Relaxed crystal structures

Tm4PtAl (F-43m), relaxed in r2SCAN:
{"group": "F-43m", "cell": {"a": 13.323}, "sites": [["Tm", "16e", 0.1041, 0.1041, 0.1041], ["Tm", "24f", 0.3136, 0, 0], ["Tm", "24g", 0.5572, 0.25, 0.25], ["Pt", "16e", 0.8932, 0.8932, 0.8932], ["Al", "16e", 0.3282, 0.3282, 0.3282]]}

Ti3Nb2Al (P-3m1), relaxed in r2SCAN:
{"group": "P-3m1", "cell": {"a": 4.599, "c": 5.595}, "sites": [["Al", "1a", 0, 0, 0], ["Ti", "1b", 0, 0, 0.5], ["Ti", "2d", "1/3", "2/3", 0.2022], ["Nb", "2d", "1/3", "2/3", 0.6984]]}

Ti4MoAl (P3m1), relaxed in r2SCAN:
{"group": "P3m1", "cell": {"a": 4.498, "c": 5.661}, "sites": [["Al", "1a", 0, 0, 0], ["Ti", "1a", 0, 0, 0.4904], ["Ti", "1b", "1/3", "2/3", 0.1919], ["Ti", "1b", "1/3", "2/3", 0.6813], ["Mo", "1c", "2/3", "1/3", 0.3261], ["Ti", "1c", "2/3", "1/3", 0.8326]]}

Ti4MoAl (Cmmm), relaxed in r2SCAN:
{"group": "Cmmm", "cell": {"a": 4.335, "b": 10.447, "c": 4.318}, "sites": [["Mo", "2a", 0, 0, 0], ["Al", "2c", 0.5, 0, 0.5], ["Ti", "4i", 0, 0.3379, 0], ["Ti", "4j", 0, 0.1607, 0.5]]}

Sc3Nb7Al2 (P4/mmm), relaxed in r2SCAN:
{"group": "P4/mmm", "cell": {"a": 3.356, "c": 20.162}, "sites": [["Sc", "1a", 0, 0, 0], ["Al", "2h", 0.5, 0.5, 0.0864], ["Sc", "2g", 0, 0, 0.1721], ["Nb", "2h", 0.5, 0.5, 0.2648], ["Nb", "2g", 0, 0, 0.3373], ["Nb", "2h", 0.5, 0.5, 0.4202], ["Nb", "1b", 0, 0, 0.5]]}

Ti3Nb2Al (Cmmm), relaxed in r2SCAN:
{"group": "Cmmm", "cell": {"a": 4.359, "b": 13.186, "c": 3.585}, "sites": [["Al", "2a", 0, 0, 0], ["Nb", "4i", 0, 0.3425, 0], ["Ti", "2c", 0.5, 0, 0.5], ["Ti", "4j", 0, 0.1706, 0.5]]}
